Relaxed structures: amorphous Hf51Ta36Al13 oxide

A learned potential made each cell by melting and quenching, and DFT then relaxed it at 0 K.

A cell of the glass, with its volume free (Al4Hf16O68Ta12), relaxed in r2SCAN+rVV10:
100
Lattice="10.6963 0 0 0 10.6963 0 0 0 10.6963" pbc="T T T"
O 5.703 6.854 0.008
Ta 9.543 9.182 0.025
O 5.266 10.211 0.146
O 0.188 10.593 0.121
O 8.584 3.671 0.182
O 0.223 5.414 0.291
Al 3.943 6.687 0.397
O 7.678 8.765 0.444
O 4.058 2.015 0.486
O 8.49 6.005 0.947
O 6.089 3.812 0.953
O 3.206 8.118 1.016
O 0.106 2.674 1.075
O 2.394 3.809 1.061
O 0.002 8.112 1.125
Ta 4.285 3.477 1.631
Hf 6.993 7.218 1.64
Hf 3.875 9.761 1.597
O 4.139 5.554 1.773
O 2.094 0.022 2.004
Hf 7.953 4.014 2.065
Ta 10.405 6.621 2.256
O 1.46 5.834 2.536
O 5.493 8.319 2.473
Hf 0.869 3.712 2.625
O 9.77 4.752 2.673
O 8.647 7.639 2.757
O 8.158 2.23 2.886
O 4.918 2.328 3.019
O 7.001 5.443 3.072
Al 3.18 5.78 3.326
O 9.836 10.244 3.393
Ta 1.015 0.287 3.451
O 3.026 3.915 3.473
O 0.226 1.997 3.551
O 3.929 9.73 3.719
O 0.03 7.472 3.985
O 2.859 7.369 4.077
Ta 8.657 0.944 4.199
O 4.795 6.086 4.343
Ta 4.855 8.048 4.291
O 2.502 1.205 4.482
Ta 3.977 2.545 4.71
O 0.572 4.565 4.667
Hf 8.794 8.319 4.661
O 7.599 10.027 4.724
O 6.76 7.573 4.759
O 1.395 9.649 4.775
Hf 6.759 5.543 5.137
Al 1.441 7.836 5.102
O 7.176 1.644 5.363
O 5.281 3.827 5.42
O 9.656 1.264 5.702
O 8.37 4.149 5.657
O 4.663 1.061 5.772
O 8.781 6.545 5.791
Hf 3.158 10.255 5.754
O 5.052 9.162 5.876
Ta 10.171 5.032 6.023
O 2.958 3.17 6.236
O 9.835 8.966 6.222
Hf 6.347 0.033 6.329
O 0.767 6.684 6.432
O 2.671 8.378 6.434
Hf 8.411 2.412 6.897
O 10.491 3.33 6.875
O 5.986 5.846 7.011
O 3.407 5.428 7.101
O 2.139 0.435 7.329
Ta 4.629 4.02 7.368
Hf 1.519 2.54 7.589
O 6.472 3.164 7.588
O 7.68 0.475 7.742
Hf 10.027 7.747 7.724
Hf 2.645 7.008 7.955
O 9.967 5.599 8.073
O 5.205 10.58 8.185
O 3.801 2.448 8.411
O 7.064 8.356 8.459
O 4.389 7.661 8.57
O 1.125 8.24 8.62
Ta 6.061 6.804 8.699
O 0.304 1.41 8.776
O 8.708 2.792 8.83
O 9.75 9.549 8.84
O 1.465 3.857 8.973
Hf 1.157 10.272 8.972
O 5.092 4.662 9.152
O 7.499 5.466 9.206
Ta 4.318 0.973 9.537
Hf 6.806 3.479 9.611
Hf 6.904 10.254 9.558
O 9.401 7.357 9.725
O 6.219 1.576 9.818
Ta 9.324 5.447 9.897
O 2.757 6.088 9.927
O 2.842 10.545 10.008
Hf 9.811 1.813 10.36
Al 1.761 4.73 10.41
O 8.454 0.324 10.677

A cell of the glass, with its volume free (Al4Hf17O70Ta12), relaxed in r2SCAN+rVV10:
103
Lattice="11.0112 0 0 0 11.0112 0 0 0 11.0112" pbc="T T T"
O 3.095 6.233 0.415
O 5.789 9.531 0.414
O 10.438 4.133 0.549
O 2.792 3.232 0.554
Al 3.848 4.593 0.701
O 3.816 0.371 0.81
O 0.596 7.371 0.855
O 8.408 7.664 0.884
O 6.135 6.935 1.421
O 5.457 4.419 1.548
Ta 7.789 5.842 1.507
O 1.669 0.913 1.646
O 8.148 3.578 1.909
Hf 10.168 8.299 2.01
O 10.489 10.245 2.108
Hf 2.024 6.784 2.262
O 5.226 1.792 2.428
O 9.552 6.002 2.41
Ta 10.428 4.09 2.454
O 3.257 5.111 2.492
O 10.633 2.253 2.614
O 3.858 7.71 2.727
Ta 3.477 0.974 2.792
Hf 5.013 6.006 2.943
Hf 6.31 3.27 3.04
O 0.962 4.996 2.999
O 4.086 10.194 3.043
Ta 0.238 0.526 3.342
O 2.661 2.613 3.294
O 7.049 5.473 3.318
O 0.741 7.951 3.394
O 6.752 9.361 3.747
O 9.087 8.132 3.784
Ta 4.987 8.899 3.941
O 1.909 0.143 3.974
O 9.492 4.232 4.182
O 8.397 0.814 4.251
O 4.797 4.344 4.322
Hf 2.552 4.212 4.383
Hf 9.131 6.241 4.635
O 4.432 1.102 4.712
O 2.768 6.299 4.731
O 5.292 6.94 4.746
O 10.476 10.275 4.675
Hf 8.366 9.896 4.835
O 7.006 3.297 4.955
O 10.842 1.798 5.059
Hf 8.859 2.504 5.16
Hf 0.247 8.667 5.6
O 1.045 4.47 5.736
O 4.405 9.038 5.698
O 10.748 6.687 5.787
O 2.399 2.526 5.911
O 7.733 6.047 5.9
Hf 6.048 5.01 5.998
Ta 3.632 7.221 6.093
O 9.243 8.715 6.312
Ta 4.01 1.567 6.397
O 2.139 8.485 6.42
O 7.167 10.304 6.487
Ta 0.59 2.639 6.665
O 9.811 3.732 6.727
O 4.523 3.506 6.968
O 8.255 1.933 7.064
O 2.964 0.248 7.152
O 4.882 6.29 7.188
Hf 0.604 5.624 7.434
O 2.484 6.231 7.495
O 0.264 9.597 7.524
O 5.605 1.371 7.551
O 6.9 4.293 7.694
Ta 7.332 0.474 7.871
O 0.091 1.319 7.871
Al 8.47 3.504 7.992
O 1.023 3.775 8.208
Hf 2.164 9.744 8.218
Hf 9.416 8.721 8.346
O 10.502 7.031 8.536
O 9.008 10.766 8.529
Hf 5.396 3.229 8.764
O 4.122 9.794 9.06
O 9.602 3.834 9.291
O 7.679 8.346 9.288
O 7.269 2.623 9.437
Hf 3.398 6.381 9.427
O 2.136 8.047 9.421
O 6.614 0.123 9.62
Hf 10.635 0.366 9.645
O 4.123 1.679 9.726
O 1.089 5.637 9.731
O 5.154 7.274 9.839
O 1.689 10.986 9.796
Al 0.308 3.99 9.91
O 4.359 4.555 9.882
Al 0.539 7.465 10.042
O 10.573 9.171 10.048
O 0.711 2.242 10.262
Ta 4.897 10.875 10.275
O 9.366 1.289 10.847
O 7.703 5.117 10.844
Ta 6.576 8.003 10.762
Hf 8.593 3.083 10.907
Ta 2.342 1.552 10.953

A cell of the glass, with its volume free (Al5Hf16O67Ta11), relaxed in r2SCAN+rVV10:
99
Lattice="10.8991 0 0 0 10.8991 0 0 0 10.8991" pbc="T T T"
Al 2.322 4.269 0.127
O 2.712 0.573 0.26
Ta 7.528 2.718 0.265
Al 7.262 5.703 0.369
O 2.403 9.043 0.556
O 10.061 0.367 0.758
O 9.406 3.002 0.892
O 3.415 3.214 0.949
O 0.737 4.073 0.96
O 0.455 7.099 0.964
O 6.538 7.086 1.044
Al 6.177 0.094 1.098
Hf 1.084 10.443 1.111
O 6.933 4.194 1.196
O 7.527 1.193 1.428
O 9.254 8.459 1.479
Ta 3.16 1.696 1.928
O 7.048 9.787 1.963
O 4.941 0.809 2.119
O 1.199 1.532 2.103
Hf 8.991 10.604 2.329
Al 10.299 7.235 2.35
Hf 10.69 3.015 2.545
Hf 7.423 7.889 2.536
O 8.82 6.319 2.83
O 0.155 10.104 2.899
O 2.9 10.567 3.006
O 9.395 1.429 3.312
O 1.143 3.909 3.743
O 3.312 2.167 3.757
O 9.139 3.795 3.77
O 0.096 7.58 3.878
O 8.58 9.246 3.953
Hf 4.685 0.227 4.141
O 6.627 6.808 4.057
Hf 1.453 10.686 4.385
Hf 8.03 5.331 4.537
O 5.634 9.374 4.451
O 6.62 0.894 4.676
Ta 8.298 2.223 4.832
O 6.838 3.58 4.91
O 3.422 7.962 4.999
O 0.821 1.534 5.087
Ta 2.067 3.404 5.303
O 5.014 5.522 5.416
Ta 5.195 7.444 5.374
Hf 7.53 10.037 5.469
O 9.288 6.34 5.622
Ta 10.349 7.916 5.592
O 3.335 10.885 5.614
O 8.97 0.574 5.695
O 1.009 9.297 5.751
O 3.888 2.901 6.027
O 2.33 5.121 5.998
O 9.149 2.936 6.309
O 6.762 8.214 6.341
Ta 5.378 3.955 6.461
O 9.043 8.947 6.576
O 0.666 7.035 6.748
O 0.786 3.456 6.761
Hf 2.506 8.003 6.814
O 7.255 5.099 6.883
Hf 10.698 1.582 6.963
O 4.511 7.427 7.175
Al 2.987 0.272 7.319
O 6.283 2.39 7.45
O 1.623 1.195 7.584
O 6.954 10.498 7.616
Hf 1.124 5.25 7.76
O 10.184 10.757 7.906
O 4.687 4.693 8.004
Ta 7.599 8.662 8.118
O 2.731 9.555 8.101
O 10.064 4.805 8.331
O 4.331 0.564 8.432
O 2.621 6.584 8.401
Ta 8.174 5.229 8.479
O 8.726 7.085 8.511
Ta 6.178 1.082 8.751
Hf 4.724 6.463 9.03
O 6.204 7.922 8.957
O 10.482 1.962 9.314
O 0.409 6.888 9.347
O 1.474 4.148 9.463
O 8.295 3.574 9.554
O 6.578 5.532 9.623
Ta 9.76 0.132 9.657
O 7.977 0.978 9.678
O 8.596 9.335 9.689
O 3.942 8.07 9.965
Hf 3.67 10.016 9.991
Hf 10.401 3.795 10.164
O 5.881 2.267 10.258
O 0.174 9.569 10.281
Hf 9.842 7.715 10.357
O 5.559 10.528 10.441
Hf 2.046 7.284 10.49
O 8.981 5.828 10.738
O 3.245 5.741 10.83

A cell of the glass, with its volume free (Al4Hf17O70Ta12), relaxed in r2SCAN+rVV10:
103
Lattice="10.6705 0 0 0 10.6705 0 0 0 10.6705" pbc="T T T"
O 10.241 7.796 0.027
Hf 1.64 7.925 0.225
Hf 5.803 3.239 0.28
O 5.856 5.438 0.29
Al 9.976 3.897 0.361
Hf 5.61 10.311 0.44
O 3.095 6.408 0.634
O 1.146 4.111 0.739
O 5.165 8.161 0.776
Hf 9.092 9.305 0.78
O 7.607 0.067 0.991
O 10.166 0.296 1.004
O 1.92 1.454 1.214
O 9.317 2.516 1.441
Hf 7.544 6.073 1.388
O 9.183 4.949 1.508
O 5.668 1.689 1.578
O 7.792 8.101 1.781
Ta 2.267 5.187 1.922
O 1.923 9.125 1.935
O 1.016 6.779 2.026
O 6.926 4.038 2.224
Hf 0.851 0.21 2.376
O 3.969 4.4 2.442
O 5.205 9.968 2.421
O 10.084 9.024 2.611
Al 8.595 3.397 2.769
O 5.821 6.36 2.802
Hf 4.639 8.078 2.841
Hf 6.313 0.763 3.322
O 8.426 6.358 3.311
O 2.991 6.625 3.343
O 1.395 4.517 3.489
Ta 5.622 4.568 3.625
Ta 1.406 7.968 3.688
Ta 8.586 8.273 3.671
O 7.648 9.895 3.777
O 0.613 1.629 3.889
O 7.82 2.082 3.878
O 3.138 8.968 4.074
O 5.215 2.735 4.179
O 9.546 3.842 4.256
O 0.842 9.809 4.389
O 10.372 7.354 4.498
Al 0.641 3.304 4.624
O 5.531 8.313 4.613
O 5.009 0.336 4.818
O 7.112 4.951 4.947
O 2.737 3.17 5.101
Hf 2.606 5.322 5.069
O 4.66 5.444 5.084
Hf 9.25 5.726 5.168
O 8.044 7.504 5.455
Ta 4.157 1.965 5.649
O 1.988 7.189 5.572
Ta 0.723 0.546 5.681
O 2.656 0.667 5.714
O 9.307 0.438 5.782
O 0.588 4.81 5.804
Hf 4.11 9.417 5.766
Hf 8.21 2.166 5.912
Hf 6.171 6.744 5.858
O 0.274 2.412 6.291
O 6.346 1.825 6.448
O 4.637 7.734 6.849
O 7.324 9.868 6.999
O 2.967 5.243 7.057
O 8.66 3.681 7.204
O 2.579 9.169 7.226
O 4.073 2.8 7.317
O 9.652 5.889 7.278
O 4.511 0.15 7.428
O 0.391 10.443 7.379
Hf 0.071 4.026 7.632
O 6.706 6.04 7.573
Ta 9.137 10.145 7.634
Hf 2.871 7.203 7.731
O 9.407 8.291 7.917
Ta 6.293 0.396 8.108
O 8.299 1.269 8.111
Ta 3.806 4.194 8.53
Hf 7.599 4.75 8.687
O 2.096 1.32 8.796
O 1.804 3.881 8.771
O 5.733 3.878 8.898
Ta 2.738 10.17 8.932
O 4.173 6.038 8.962
O 1.15 6.841 8.972
Ta 9.86 6.837 9.008
O 6.206 9.599 9.293
O 9.91 4.804 9.415
O 3.297 8.26 9.533
O 9.089 10.208 9.578
O 6.329 1.41 9.816
O 10.515 2.43 9.871
O 8.137 6.438 9.946
O 1.282 9.695 9.977
O 3.894 0.132 10.267
Ta 1.795 2.416 10.283
O 3.68 3.281 10.338
O 7.812 3.394 10.299
Hf 8.642 1.434 10.441
Al 4.666 6.772 10.493

A cell of the glass, with its volume free (Al4Hf17O70Ta12), relaxed in r2SCAN+rVV10:
103
Lattice="11.127 0 0 0 11.127 0 0 0 11.127" pbc="T T T"
O 9.521 2.255 0.387
Hf 10.45 9.221 0.377
O 5.586 0.563 0.55
O 1.44 3.416 0.638
O 6.651 8.82 0.633
Ta 6.198 4.452 0.843
O 3.048 10.601 0.893
Ta 0.23 2.007 1.025
O 0.32 6.21 1.061
Hf 2.082 7.423 1.091
O 11.123 0.042 1.223
O 4.284 4.88 1.223
Al 9.186 3.947 1.331
O 3.558 2.312 1.567
O 7.501 3.485 1.662
O 0.89 8.856 1.806
Ta 4.273 0.565 1.852
O 9.128 9.465 1.863
O 10.591 3.411 2.231
O 3.755 7.908 2.324
Ta 7.342 9.473 2.274
O 6.142 5.79 2.52
O 2.248 5.959 2.549
O 1.278 1.545 2.696
O 9.089 5.334 2.689
O 7.449 0.167 2.946
Ta 4.15 6.032 2.902
Hf 1.025 10.634 2.916
Hf 0.22 5.244 2.952
O 5.36 9.991 2.984
O 2.996 10.773 3.295
O 4.861 1.436 3.493
O 7.414 8.076 3.53
Hf 2.73 2.774 3.609
Hf 7.718 6.172 3.898
O 1.33 4.027 3.982
O 4.011 4.51 4.066
Hf 3.72 9.075 4.103
Ta 6.194 0.263 4.392
O 10.885 6.537 4.414
O 10.85 10.782 4.435
O 4.097 6.987 4.671
O 1.734 9.139 4.702
O 2.897 1.917 5.299
O 6.285 5.659 5.299
O 4.769 10.251 5.472
O 7.534 10.592 5.492
O 6.171 1.727 5.573
Al 4.542 5.39 5.628
O 8.5 6.453 5.861
Ta 0.194 9.665 5.863
O 11.037 4.49 6.332
Hf 10.443 6.383 6.285
Hf 4.443 1.868 6.495
O 9.546 9.208 6.531
O 4.354 3.881 6.594
O 0.557 7.892 6.774
O 6.46 8.661 6.976
Hf 6.758 6.673 7.135
O 4.728 6.163 7.296
Ta 8.042 10.257 7.269
O 0.943 10.418 7.379
O 0.951 2.034 7.459
O 3.53 0.375 7.57
Hf 4.855 9.842 7.558
O 9.093 0.555 7.771
O 6.294 0.127 7.873
Ta 0.082 3.575 7.938
O 3.369 8.517 8.013
Al 5.235 4.196 8.115
O 6.916 4.733 8.095
O 5.329 2.438 8.368
Hf 1.411 8.547 8.523
O 10.438 5.662 8.562
O 1.788 6.566 8.643
O 8.209 6.886 8.594
O 9.491 3.157 8.657
Hf 1.908 0.843 8.8
O 7.747 9.5 9.111
Hf 3.777 6.676 9.193
O 1.254 4.128 9.324
Hf 8.573 5.011 9.288
O 5.732 7.369 9.347
O 4.196 4.718 9.427
O 4.812 10.407 9.624
Ta 5.694 1.127 9.744
Hf 9.483 1.151 9.703
O 1.95 10.163 9.694
O 3.273 1.815 9.911
O 7.485 1.284 9.981
O 10.025 10.415 10.039
O 0.409 1.546 10.115
Ta 7.409 8.029 10.132
Ta 0.508 5.754 10.262
O 0.569 7.85 10.341
Al 3.46 9.82 10.558
O 3.363 8.086 10.709
O 7.202 5.517 10.805
O 5.49 3.052 10.897
Hf 3.249 3.592 10.936
O 9.836 4.807 10.909
O 2.408 5.775 10.874
O 9.08 7.787 10.956
